Relaxed point defects in CaRb2O2 (Pbcn)

Each is one defect in a periodic cell, named by the atoms that it adds and removes. Nearby atoms may have rearranged, and its site needn't be the most stable one. Unless it was free, the lattice is the bulk crystal's, which may come from another functional.

Ca in place of one O atom (Ca17O31Rb32, charge +2), relaxed in r2SCAN:
80
Lattice="0 0 -12.7021 0 12.9134 0 10.8278 6.4567 -6.3511" pbc="T T T"
Ca 10.781 12.982 -17.451
Ca 10.715 6.751 -17.401
Rb 8.657 10.303 -16.835
Rb 9.102 16.839 -16.461
Rb 7.148 13.635 -16.376
Rb 7.023 7.177 -16.228
O 9.884 14.226 -15.821
O 6.291 10.926 -15.688
O 6.47 4.479 -15.644
O 9.962 8.079 -15.525
Ca 10.786 9.928 -14.475
Ca 5.385 15.946 -14.271
Ca 5.181 9.54 -14.249
Rb 7.151 12.106 -13.3
Rb 9.17 15.653 -13.31
Rb 6.934 5.552 -13.047
Rb 8.661 8.483 -12.865
O 10 11.364 -12.911
O 1.055 7.556 -12.752
O 1.051 1.255 -12.688
O 4.259 4.186 -12.662
O 4.296 10.893 -12.667
O 6.596 14.886 -12.682
O 6.105 8.252 -12.648
O 9.754 18.401 -12.607
Rb 1.534 4.028 -12.358
Rb 3.829 13.558 -12.292
Rb 1.604 10.379 -12.113
Rb 3.655 6.957 -11.985
Ca 5.312 9.678 -11.062
Ca 5.543 16.122 -11.081
Rb 9.291 10.297 -10.157
Rb 7.143 13.36 -10.221
Rb 9.13 16.724 -10.087
Rb 7.032 7.108 -9.987
Rb 2.194 2.154 -9.772
O 1.028 11.885 -9.638
O 6.503 4.456 -9.478
O 0.856 4.978 -9.479
O 4.308 8.404 -9.453
O 6.62 10.627 -9.484
O 9.741 14.017 -9.517
O 4.756 14.693 -9.51
O 9.731 7.602 -9.4
Rb 3.83 12.053 -9.067
Rb 3.728 5.651 -8.915
Rb 1.72 9.198 -8.873
Ca 0.037 6.507 -7.95
Ca 5.511 9.49 -7.871
Ca 10.768 12.779 -7.943
Ca 0.057 12.853 -7.932
Ca 5.623 16.013 -7.889
Ca 10.799 19.245 -7.824
Rb 9.121 9.082 -7.099
Rb 7.094 12.333 -7.046
Rb 7.116 5.881 -6.853
Rb 9.236 15.497 -6.882
O 4.356 10.864 -6.492
O 4.581 4.532 -6.429
O 0.997 7.699 -6.35
O 9.667 11.768 -6.271
O 6.608 8.592 -6.077
O 6.652 15.017 -6.146
O 9.724 18.268 -6.129
Rb 4.019 13.609 -5.892
Rb 3.76 7.23 -5.844
Rb 1.757 10.315 -5.643
Rb 2.097 4.034 -5.55
Ca 0.004 6.473 -4.775
Ca 5.531 3.435 -4.709
Ca 5.329 9.865 -4.724
Ca -0.001 0.06 -4.591
O 4.221 8.508 -3.31
O 4.365 14.958 -3.318
O 1.048 5.214 -3.211
O 0.961 11.623 -3.124
Rb 3.674 12.248 -2.677
Rb 1.735 2.488 -2.577
Rb 1.599 8.921 -2.577
Rb 3.713 5.828 -2.504

Ca in place of one O atom (Ca17O31Rb32, charge +3, atomic moments summing to 0.3 μB), relaxed in r2SCAN:
80
Lattice="0 0 -12.7021 0 12.9134 0 10.8278 6.4567 -6.3511" pbc="T T T"
Ca 10.762 12.989 -17.452
Ca 10.704 6.744 -17.408
Rb 8.644 10.278 -16.859
Rb 9.081 16.806 -16.5
Rb 7.136 13.639 -16.362
Rb 7.008 7.188 -16.197
O 9.871 14.216 -15.804
O 6.466 4.469 -15.652
O 6.305 10.931 -15.697
O 9.998 8.069 -15.474
Ca 10.753 9.964 -14.514
Ca 5.208 9.538 -14.252
Ca 5.362 15.941 -14.284
Rb 7.165 12.093 -13.286
Rb 9.141 15.648 -13.322
Rb 6.934 5.544 -13.037
O 10.051 11.332 -12.893
Rb 8.718 8.459 -12.753
O 1.042 1.273 -12.662
O 4.253 4.19 -12.671
O 1.048 7.561 -12.742
O 6.162 8.26 -12.654
O 4.306 10.879 -12.669
O 6.565 14.874 -12.69
O 9.81 18.406 -12.59
Rb 1.537 4.072 -12.346
Rb 3.832 13.541 -12.298
Rb 1.612 10.375 -12.116
Rb 3.669 6.986 -12.007
Ca 5.329 9.668 -11.066
Ca 5.523 16.121 -11.086
Rb 7.124 13.389 -10.204
Rb 9.26 10.377 -10.111
Rb 9.139 16.707 -10.094
Rb 7.042 7.103 -9.952
Rb 2.16 2.153 -9.819
O 1.042 11.89 -9.637
O 6.516 4.444 -9.488
O 0.85 4.979 -9.486
O 9.797 7.661 -9.452
O 4.324 8.399 -9.457
O 6.603 10.646 -9.478
O 9.738 14.006 -9.517
O 4.705 14.71 -9.493
Rb 3.864 12.033 -9.12
Rb 3.724 5.653 -8.941
Rb 1.734 9.185 -8.89
Ca 0.037 12.809 -7.96
Ca 0.049 6.516 -7.942
Ca 5.497 9.501 -7.867
Ca 10.781 12.781 -7.942
Ca 5.62 16.019 -7.899
Ca 10.809 19.27 -7.82
Rb 9.111 9.074 -7.112
Rb 7.106 12.325 -7.035
Rb 9.224 15.494 -6.905
Rb 7.08 5.867 -6.812
O 4.332 10.893 -6.493
O 4.508 4.486 -6.447
O 1.004 7.705 -6.353
O 9.676 11.754 -6.28
O 6.601 8.598 -6.078
O 6.632 15.012 -6.147
O 9.714 18.289 -6.147
Rb 4.037 13.627 -5.934
Rb 3.759 7.207 -5.841
Rb 1.756 10.272 -5.636
Rb 2.056 3.964 -5.526
Ca 0.023 6.484 -4.771
Ca 5.508 3.435 -4.717
Ca 5.32 9.875 -4.728
Ca 0.037 0.039 -4.57
O 4.311 14.97 -3.354
O 4.229 8.514 -3.31
O 1.069 5.218 -3.222
O 0.985 11.641 -3.115
Rb 3.704 12.24 -2.679
Rb 1.618 8.928 -2.555
Rb 1.732 2.521 -2.508
Rb 3.723 5.836 -2.508

Ca in place of one Rb atom (Ca17O32Rb31, charge +1), loosely relaxed in r2SCAN:
80
Lattice="0 0 -12.7021 0 12.9134 0 10.8278 6.4567 -6.3511" pbc="T T T"
Ca 10.818 13.036 -17.465
Rb 7.198 7.14 -16.458
Rb 7.022 13.654 -16.456
Rb 9.159 16.798 -16.506
Rb 9.14 10.43 -16.397
O 6.476 4.384 -15.862
O 9.919 7.738 -15.877
O 6.44 10.946 -15.77
O 9.692 14.039 -15.754
Ca 5.253 16.019 -14.425
Ca 10.75 19.241 -14.273
Ca 5.37 9.73 -14.212
Rb 6.986 5.894 -13.338
Rb 9.148 9.014 -13.253
Rb 7.241 12.235 -13.342
Rb 9.072 15.483 -13.294
O 4.363 4.528 -12.868
O 1 7.727 -12.775
O 5.855 14.608 -12.752
O 1.733 13.742 -12.733
O 6.446 8.614 -12.6
O 9.85 11.66 -12.6
O 9.619 18.224 -12.58
O 4.491 11.311 -12.522
Rb 3.69 7.202 -12.156
Rb 1.779 10.408 -12.151
Rb 1.743 3.818 -12.054
Ca 3.927 13.497 -12.011
Ca 5.337 3.343 -11.248
Ca 10.807 6.585 -11.087
Ca 0.22 13.028 -11.085
Ca 5.491 9.911 -11.017
Rb 7.162 7.129 -10.131
Rb 7.075 13.487 -10.082
Rb 9.154 16.833 -10.053
Rb 9.234 10.367 -10.021
O 4.272 14.729 -9.947
O 1.123 5.299 -9.633
O 4.362 8.551 -9.62
O 6.429 4.323 -9.546
O 0.979 11.603 -9.524
O 9.71 14.08 -9.44
O 9.87 7.67 -9.327
O 6.602 10.811 -9.297
Rb 3.788 5.832 -9.023
Rb 1.666 8.921 -9.016
Rb 1.718 2.589 -8.878
Rb 3.653 12.089 -8.929
Ca 5.335 15.897 -8.095
Ca 0.034 6.309 -7.926
Ca 5.419 9.51 -7.87
Rb 7.14 5.697 -6.963
Rb 9.143 15.492 -6.946
Rb 9.046 8.919 -6.842
Rb 7.14 12.194 -6.847
O 4.326 4.378 -6.633
O 1.035 1.156 -6.436
O 1 7.734 -6.438
O 4.352 10.849 -6.404
O 6.437 14.929 -6.406
O 9.858 11.611 -6.264
O 6.41 8.389 -6.184
O 9.87 18.279 -6.248
Rb 1.666 10.419 -5.858
Rb 3.684 7.112 -5.783
Rb 3.701 13.542 -5.799
Rb 1.732 3.848 -5.715
Ca 5.4 3.39 -4.91
Ca 0.006 6.598 -4.761
Ca 5.372 9.805 -4.695
O 4.207 15.071 -3.453
O 1.122 5.327 -3.26
O 1.073 11.679 -3.287
O 4.332 8.57 -3.11
Rb 1.624 8.978 -2.693
Rb 3.761 5.869 -2.637
Rb 1.674 2.656 -2.529
Rb 3.689 12.426 -2.516
Ca 0.011 6.326 -1.577
Ca 0.195 12.776 -1.56
